Relaxed surfaces of NiGeMg4 (P4/nbm)

Miller indices refer to the conventional cell with roughly a = 6.4 Å, c = 16.7 Å. A slab's termination, or an adsorbate's site, needn't be the most stable one. Unless it was free, the lattice is the bulk crystal's, which may come from another functional.

A (111) slab (18 Ge, 72 Mg and 18 Ni atoms), relaxed in r2SCAN:
108
Lattice="8.9852 0 0 4.4926 17.4132 0 0 0 26.696" pbc="T T F"
Mg 5.215 0.355 7.33
Mg 8.263 0.355 7.33
Mg 11.231 9.849 7.341
Mg 6.739 12.878 7.362
Mg 6.739 9.883 7.61
Mg 0.767 2.965 7.72
Mg 3.726 2.965 7.72
Ge 4.485 11.404 7.661
Ge 8.992 11.404 7.661
Mg 11.231 15.207 7.96
Ni 4.495 13.784 8.476
Ni 8.983 13.784 8.476
Mg 2.246 0.178 8.612
Mg 4.483 6.112 8.572
Mg 8.995 6.112 8.572
Mg 11.231 12.494 8.749
Ge 6.739 7.543 8.939
Ge 2.246 7.605 8.919
Mg 6.739 2.639 9.05
Ni 4.496 16.153 9.096
Ni 8.982 16.153 9.096
Mg 4.436 9.149 9.421
Mg 9.041 9.149 9.421
Mg 6.739 14.821 9.447
Ni 4.485 1.318 9.602
Ni 8.993 1.318 9.602
Mg 11.231 17.274 10.055
Ge 4.506 3.862 10.214
Ge 8.971 3.862 10.214
Mg 5.166 12.019 10.248
Mg 8.312 12.019 10.248
Mg 2.246 2.283 10.604
Mg 6.739 5.42 10.735
Mg 2.246 5.454 10.653
Mg 3.777 14.425 10.914
Mg 9.701 14.425 10.914
Mg 6.739 8.502 11.53
Mg 5.206 16.887 11.494
Mg 8.272 16.887 11.494
Mg 2.246 8.489 11.609
Mg 11.231 11.613 11.767
Mg 5.17 1.902 12.077
Mg 8.308 1.902 12.077
Ge 4.491 10.07 12.073
Ge 8.986 10.07 12.073
Mg 6.739 14.028 12.379
Ni 4.492 12.597 12.725
Ni 8.985 12.597 12.725
Mg 4.449 4.845 12.886
Mg 9.028 4.845 12.886
Mg 11.231 16.493 12.994
Mg 6.739 11.259 13.097
Ge 2.246 6.393 13.344
Ni 4.497 15.095 13.348
Ni 8.981 15.095 13.348
Ge 6.739 6.384 13.352
Mg 2.246 1.518 13.599
Mg 11.232 13.697 13.702
Mg 4.536 7.932 13.81
Mg 8.942 7.932 13.81
Ni 4.493 0.18 13.971
Ni 8.985 0.18 13.971
Mg 6.739 16.162 14.317
Ge 4.494 2.707 14.623
Ge 8.984 2.707 14.623
Mg 3.815 10.874 14.619
Mg 9.662 10.874 14.619
Mg 6.739 1.164 14.929
Mg 6.739 4.287 15.087
Mg 2.246 4.275 15.166
Mg 5.206 13.303 15.202
Mg 8.272 13.302 15.202
Mg 9.701 15.765 15.782
Mg 12.762 15.765 15.782
Mg 6.739 7.323 16.043
Mg 2.246 7.357 15.961
Mg 6.739 10.493 16.092
Mg 0.673 0.758 16.448
Mg 3.819 0.758 16.448
Ge 4.479 8.915 16.482
Ge 8.999 8.915 16.482
Mg 11.231 12.916 16.641
Ni 4.5 11.459 17.094
Ni 8.978 11.459 17.094
Mg 6.739 15.369 17.249
Mg 4.549 3.628 17.275
Mg 8.929 3.628 17.275
Mg 11.231 10.138 17.646
Ni 4.496 14.037 17.6
Ni 8.982 14.037 17.6
Ge 2.246 5.233 17.757
Ge 6.739 5.172 17.776
Mg 6.739 0.283 17.947
Mg 4.503 6.665 18.124
Mg 8.975 6.665 18.124
Mg 6.739 12.598 18.084
Ni 4.495 16.406 18.22
Ni 8.983 16.406 18.22
Mg 11.232 14.983 18.735
Ge 4.5 1.373 19.035
Ge 8.978 1.373 19.035
Mg 5.26 9.811 18.976
Mg 8.218 9.811 18.976
Mg 2.246 2.894 19.086
Mg 6.739 17.312 19.334
Mg 6.739 2.927 19.355
Mg 3.77 12.421 19.366
Mg 9.707 12.421 19.366

A (110) slab (18 Ge, 72 Mg and 18 Ni atoms), relaxed in r2SCAN with the first 36 atoms held:
108
Lattice="8.9852 0 0 0 16.8236 0 0 0 26.2722" pbc="T T F"
Mg 0.721 1.251 11.653
Mg 3.772 1.251 11.653
Mg 5.182 3.732 11.653
Mg 8.296 3.732 11.653
Mg 0.04 6.803 11.653
Mg 4.453 6.803 11.653
Ge 2.246 8.412 11.653
Ge 6.739 8.412 11.653
Mg 4.532 10.021 11.653
Mg 8.946 10.021 11.653
Mg 0.689 13.092 11.653
Mg 3.803 13.092 11.653
Mg 5.213 15.573 11.653
Mg 8.264 15.573 11.653
Mg 6.739 1.251 13.178
Mg 2.246 3.732 13.21
Mg 6.739 13.092 13.21
Mg 2.246 15.573 13.178
Ni 0 0 13.899
Ni 4.493 0 13.899
Ni 0 2.557 13.899
Ni 4.493 2.557 13.899
Ge 0 5.178 13.899
Ge 4.493 5.178 13.899
Mg 2.246 6.803 13.938
Mg 6.739 6.803 13.859
Mg 2.246 10.021 13.859
Mg 6.739 10.021 13.938
Ge 0 11.646 13.899
Ge 4.493 11.646 13.899
Ni 0 14.267 13.899
Ni 4.493 14.267 13.899
Mg 2.246 1.251 14.62
Mg 6.739 3.732 14.588
Mg 2.246 13.092 14.588
Mg 6.739 15.573 14.62
Mg 0.018 6.912 7.145
Mg 4.475 6.912 7.145
Ge 6.739 8.362 7.119
Ge 2.246 8.462 7.119
Mg 4.51 9.911 7.145
Mg 8.967 9.911 7.145
Mg 0.79 3.778 7.169
Mg 3.703 3.778 7.169
Mg 5.282 13.046 7.169
Mg 8.196 13.046 7.169
Mg 5.266 1.277 7.348
Mg 8.212 1.277 7.348
Mg 0.773 15.547 7.348
Mg 3.719 15.547 7.348
Mg 2.246 1.266 8.572
Mg 6.739 3.767 8.556
Mg 2.246 13.056 8.556
Mg 6.739 15.558 8.572
Mg 2.246 6.838 9.315
Mg 6.739 9.986 9.315
Ni 0 0 9.416
Ni 4.493 0 9.416
Ni 0.006 2.598 9.405
Ni 4.486 2.598 9.405
Ge 4.505 5.172 9.369
Ge 8.973 5.172 9.369
Mg 6.739 6.837 9.395
Mg 2.246 9.986 9.395
Ge 0.012 11.652 9.369
Ge 4.48 11.652 9.369
Ni 4.499 14.226 9.405
Ni 8.979 14.226 9.405
Mg 6.739 1.272 10.143
Mg 2.246 3.742 10.124
Mg 6.739 13.082 10.124
Mg 2.246 15.552 10.143
Mg 5.2 1.258 16.108
Mg 8.278 1.258 16.108
Mg 0.708 15.566 16.108
Mg 3.785 15.566 16.108
Mg 0.669 3.764 16.161
Mg 3.823 3.764 16.161
Mg 4.545 6.773 16.216
Mg 8.933 6.773 16.216
Mg 0.052 10.051 16.216
Mg 4.44 10.051 16.216
Mg 5.162 13.059 16.161
Mg 8.316 13.059 16.161
Ge 2.246 8.424 16.264
Ge 6.739 8.399 16.264
Mg 2.246 1.271 17.624
Mg 6.739 15.553 17.624
Mg 6.739 3.663 17.788
Mg 2.246 13.161 17.788
Ni 0 0 18.236
Ni 4.493 0 18.236
Mg 2.246 6.478 18.165
Mg 6.739 10.346 18.165
Ni 4.497 2.476 18.31
Ni 8.981 2.476 18.31
Ni 0.005 14.347 18.31
Ni 4.488 14.347 18.31
Mg 6.739 6.597 18.42
Mg 2.246 10.227 18.42
Ge 4.499 5.024 18.492
Ge 8.979 5.024 18.492
Ge 0.006 11.799 18.492
Ge 4.486 11.799 18.492
Mg 6.739 1.153 19.108
Mg 2.246 15.67 19.108
Mg 2.246 3.655 19.16
Mg 6.739 13.169 19.16

A (113) slab (18 Ge, 72 Mg and 18 Ni atoms), relaxed in r2SCAN:
108
Lattice="8.9852 0 0 4.4926 21.5565 0 0 0 24.9232" pbc="T T F"
Mg 6.738 7.059 7.118
Ni 4.646 8.434 7.699
Ni 8.831 8.434 7.699
Mg 6.738 9.899 7.67
Mg 5.249 12.517 8.124
Mg 8.228 12.517 8.124
Mg 6.739 15.696 8.095
Mg 4.485 19.745 8.138
Mg 8.994 19.745 8.138
Mg 3.862 6.011 8.212
Mg 9.616 6.011 8.212
Mg 2.246 2.176 8.288
Mg 6.739 2.123 8.436
Mg 2.246 8.876 8.47
Ge 4.582 17.15 8.654
Ge 8.896 17.151 8.654
Ge 11.232 21.046 8.834
Ge 6.739 21.078 8.846
Ni 4.495 10.313 9.095
Ni 8.982 10.313 9.095
Ge 4.479 3.47 9.161
Ge 8.999 3.47 9.161
Mg 11.231 11.771 9.184
Mg 6.739 4.997 9.478
Mg 3.877 14.761 9.529
Mg 9.6 14.761 9.528
Mg 11.232 18.076 9.531
Mg 6.739 18.38 9.737
Mg 4.453 0.726 9.928
Mg 9.026 0.726 9.928
Mg 5.2 7.902 10.022
Mg 8.277 7.902 10.022
Mg 6.738 10.882 10.433
Mg 2.247 4.182 10.608
Ni 4.47 12.404 10.583
Ni 9.007 12.404 10.583
Ni 4.491 5.49 10.825
Ni 8.987 5.489 10.825
Mg 6.739 13.773 10.763
Mg 2.246 7.002 11.077
Mg 4.564 17.116 11.414
Mg 8.914 17.116 11.414
Mg 9.699 9.933 11.55
Mg 3.778 9.933 11.55
Mg 11.232 20.85 11.557
Mg 6.739 20.851 11.695
Mg 5.156 3.115 11.811
Mg 8.322 3.115 11.811
Mg 11.231 12.895 11.862
Mg 6.739 6.083 12.146
Ge 4.504 14.409 12.218
Ge 8.972 14.409 12.217
Ge 11.232 18.262 12.355
Ni 4.471 7.512 12.462
Ni 9.007 7.512 12.462
Ge 6.739 18.319 12.568
Ge 4.505 0.615 12.706
Ge 8.974 0.615 12.706
Mg 6.739 8.942 12.777
Mg 2.247 2.13 13.061
Mg 5.156 11.909 13.112
Mg 8.322 11.909 13.112
Mg 11.231 15.73 13.229
Mg 3.779 5.091 13.373
Mg 9.7 5.091 13.373
Mg 6.739 15.731 13.366
Mg 4.421 19.464 13.509
Mg 9.057 19.464 13.509
Mg 2.246 8.022 13.846
Ni 4.491 9.535 14.098
Ni 8.987 9.535 14.098
Mg 6.739 1.252 14.161
Ni 4.471 2.62 14.34
Ni 9.008 2.62 14.34
Mg 11.231 10.842 14.316
Mg 6.739 4.142 14.49
Mg 5.201 7.122 14.901
Mg 8.277 7.122 14.901
Mg 4.452 14.298 14.995
Mg 9.025 14.298 14.995
Mg 11.231 18.201 15.186
Mg 0.616 0.263 15.395
Mg 3.878 0.263 15.395
Mg 6.739 10.027 15.445
Mg 6.739 18.505 15.392
Mg 2.247 3.253 15.739
Ni 4.496 4.711 15.828
Ni 8.983 4.711 15.828
Ge 4.479 11.555 15.762
Ge 8.998 11.555 15.762
Ge 6.739 15.535 16.089
Ge 11.231 15.503 16.077
Ge 4.403 19.43 16.269
Ge 9.074 19.43 16.269
Mg 2.247 6.148 16.453
Mg 6.739 12.901 16.487
Mg 11.231 12.848 16.636
Mg 3.862 9.014 16.711
Mg 9.616 9.014 16.711
Mg 5.25 2.507 16.799
Mg 8.229 2.507 16.799
Mg 4.501 16.835 16.785
Mg 8.977 16.835 16.785
Mg 11.231 20.885 16.828
Ni 4.647 6.59 17.224
Ni 8.831 6.59 17.224
Mg 6.739 5.125 17.253
Mg 6.739 7.965 17.805

A (112) slab (18 Ge, 72 Mg and 18 Ni atoms), relaxed in r2SCAN with the first 38 atoms held:
108
Lattice="8.9852 0 0 0 19.0727 0 0 0 27.2102" pbc="T T F"
Mg 2.246 18.743 11.555
Mg 6.739 18.706 11.625
Mg 5.182 14.957 12.125
Mg 8.296 14.957 12.125
Ni 0 10.607 12.348
Ni 4.493 10.607 12.348
Mg 6.739 12.05 12.302
Mg 6.739 9.164 12.394
Mg 5.182 6.257 12.571
Mg 8.296 6.257 12.571
Mg 2.246 2.471 13.141
Mg 6.739 2.508 13.071
Mg 2.246 14.223 13.498
Mg 2.246 11.371 13.573
Ni 0 12.862 13.552
Ni 4.493 12.862 13.552
Mg 0.04 17.666 13.571
Mg 4.453 17.666 13.571
Mg 0.721 8.445 13.74
Mg 3.772 8.445 13.74
Ge 0 3.923 13.872
Ge 4.493 3.923 13.872
Mg 2.246 5.523 13.945
Ge 2.246 0.012 14.329
Ge 6.739 0.012 14.329
Mg 6.739 13.574 14.714
Ge 0 15.174 14.787
Ge 4.493 15.174 14.787
Mg 5.213 10.652 14.919
Mg 8.264 10.652 14.919
Mg 4.532 1.431 15.087
Mg 8.946 1.431 15.087
Ni 0 6.235 15.106
Ni 4.493 6.235 15.106
Mg 6.739 7.726 15.086
Mg 6.739 4.874 15.161
Mg 6.739 16.626 15.518
Mg 2.246 16.589 15.588
Mg 6.739 9.245 7.164
Mg 6.739 12.18 7.184
Ni 4.668 10.686 7.473
Ni 8.809 10.686 7.473
Mg 2.246 11.104 8.138
Mg 0.622 8.359 8.434
Mg 3.87 8.359 8.434
Mg 2.246 14.017 8.371
Ni 4.503 12.728 8.595
Ni 8.975 12.728 8.595
Mg 2.246 4.68 9.213
Mg 6.739 4.649 9.443
Mg 6.739 16.365 9.542
Mg 6.739 13.525 9.691
Ni 0.01 14.93 9.663
Ni 4.483 14.93 9.663
Mg 4.508 0.754 9.753
Mg 8.97 0.754 9.753
Ge 0.01 6.083 9.884
Ge 4.483 6.083 9.884
Mg 6.739 7.664 9.886
Mg 5.199 10.536 9.869
Mg 8.279 10.536 9.869
Ge 6.739 2.13 10.317
Ge 2.246 2.153 10.266
Mg 2.246 15.787 10.607
Ge 4.495 17.27 10.697
Ge 8.983 17.27 10.697
Mg 0.723 12.769 11.016
Mg 3.77 12.769 11.016
Mg 0.059 3.562 11.135
Mg 4.434 3.562 11.135
Ni 0.003 8.351 11.139
Ni 4.489 8.351 11.139
Mg 2.246 9.854 11.08
Mg 2.246 7.016 11.18
Mg 0.686 12.884 16.102
Mg 3.806 12.884 16.102
Ni 4.5 8.501 16.324
Ni 8.977 8.501 16.324
Mg 2.246 9.952 16.263
Mg 2.246 6.958 16.505
Mg 0.658 4.034 16.553
Mg 3.835 4.034 16.553
Mg 6.739 0.431 17.018
Mg 2.246 0.695 17.124
Mg 6.739 12.144 17.4
Ni 4.495 10.813 17.544
Ni 8.983 10.813 17.544
Mg 4.545 15.631 17.522
Mg 8.933 15.631 17.522
Mg 5.292 6.399 17.559
Mg 8.186 6.399 17.559
Mg 6.739 9.25 17.66
Ge 4.559 1.828 17.82
Ge 8.919 1.828 17.82
Mg 6.739 3.351 18.086
Ge 2.246 17.059 18.298
Ge 6.739 17.002 18.372
Ge 0.016 13.132 18.737
Ge 4.477 13.132 18.737
Mg 0.754 8.702 18.754
Mg 3.738 8.702 18.754
Mg 2.246 11.491 18.788
Mg 0.009 18.449 18.814
Mg 4.484 18.449 18.814
Mg 2.246 14.567 19.212
Mg 6.739 14.474 19.434
Mg 5.295 10.96 20.062
Mg 8.182 10.96 20.062

A (103) slab (18 Ge, 72 Mg and 18 Ni atoms), relaxed in r2SCAN:
108
Lattice="6.3535 0 0 0 25.4231 0 0 0 26.1868" pbc="T T F"
Mg 1.808 1.283 7.147
Mg 5.015 0.892 7.424
Ge 0.018 3.315 7.429
Mg 5.133 22.955 7.489
Mg 1.477 5.601 7.716
Mg 4.925 5.617 7.677
Ge 0.037 7.906 7.7
Mg 5.079 14.935 7.738
Mg 1.932 18.857 7.721
Mg 1.979 22.309 7.895
Mg 1.554 10.212 7.955
Ni 3.175 24.672 7.963
Mg 4.988 10.162 8.123
Ge 0.008 12.503 8.085
Mg 5.159 18.275 8.135
Mg 2.005 14.342 8.186
Ni 0.034 20.654 8.242
Ni 3.209 16.622 8.378
Mg 0.978 24.667 9.293
Ge 3.164 0.987 9.648
Mg 4.168 20.657 9.6
Mg 1.549 3.205 9.71
Mg 4.8 3.218 9.681
Ge 3.205 5.5 9.798
Mg 4.233 12.638 9.82
Mg 1.012 16.626 9.767
Ni 6.322 22.34 9.851
Mg 4.789 7.738 9.996
Mg 1.56 7.799 9.956
Ni 3.162 18.298 10.038
Ni 0.013 14.212 10.066
Mg 4.281 23.934 10.06
Ge 3.188 10.063 10.178
Mg 1.104 19.859 10.342
Mg 4.331 15.852 10.445
Mg 1.096 11.882 10.508
Mg 2.029 22.309 11.459
Mg 5.221 18.308 11.706
Mg 2.067 14.264 11.789
Ge 6.35 24.089 11.821
Mg 1.623 0.915 11.929
Mg 4.772 0.96 11.91
Mg 5.268 10.182 11.945
Ge 0.01 3.16 12.015
Ni 3.161 20.014 11.987
Mg 1.62 5.412 12.072
Mg 4.816 5.377 12.118
Ni 3.184 11.829 12.111
Ni 6.349 15.921 12.096
Mg 5.243 21.576 12.119
Ge 0.024 7.67 12.283
Mg 2.091 17.54 12.344
Mg 5.256 13.508 12.404
Mg 2.073 9.476 12.594
Mg 1.103 19.935 13.593
Mg 1.086 11.871 13.843
Mg 4.274 15.903 13.783
Ge 3.153 21.741 13.903
Mg 4.287 7.835 14.068
Ni 3.181 13.49 14.091
Ni 6.347 17.582 14.075
Mg 1.556 23.999 14.115
Mg 4.714 24.034 14.068
Ge 3.167 0.828 14.172
Ni 0.016 9.397 14.2
Mg 4.262 19.229 14.242
Mg 4.758 3.028 14.276
Mg 1.554 3.073 14.257
Ge 3.18 5.322 14.366
Mg 1.109 15.147 14.398
Mg 4.309 11.103 14.48
Mg 1.147 7.102 14.727
Mg 5.199 13.559 15.742
Mg 2.08 17.529 15.678
Mg 2.073 9.552 15.844
Ge 6.342 19.348 16.009
Mg 5.249 5.477 16.127
Ni 0.015 11.113 16.149
Ni 3.163 15.199 16.121
Mg 1.617 21.612 16.23
Mg 4.741 21.673 16.191
Ni 3.209 7.071 16.336
Mg 2.165 12.785 16.42
Mg 5.297 16.773 16.366
Ge 6.325 23.911 16.388
Mg 1.628 0.783 16.477
Mg 4.73 0.77 16.506
Ge 0.013 3.001 16.539
Mg 5.362 8.754 16.587
Mg 2.199 4.744 16.894
Ni 6.321 12.789 17.808
Ni 3.143 8.757 17.945
Mg 1.171 15.069 18.001
Mg 4.371 11.136 18.051
Ge 3.169 16.908 18.102
Mg 4.543 19.249 18.064
Ni 0.002 4.739 18.224
Mg 1.623 19.199 18.232
Mg 1.197 7.102 18.291
Mg 4.451 14.476 18.449
Mg 1.245 10.554 18.465
Ge 3.14 21.505 18.487
Mg 1.7 23.81 18.471
Mg 4.605 23.794 18.509
Mg 4.398 6.456 18.698
Ge 3.158 0.673 18.758
Mg 4.515 3.096 18.763
Mg 1.368 2.705 19.039
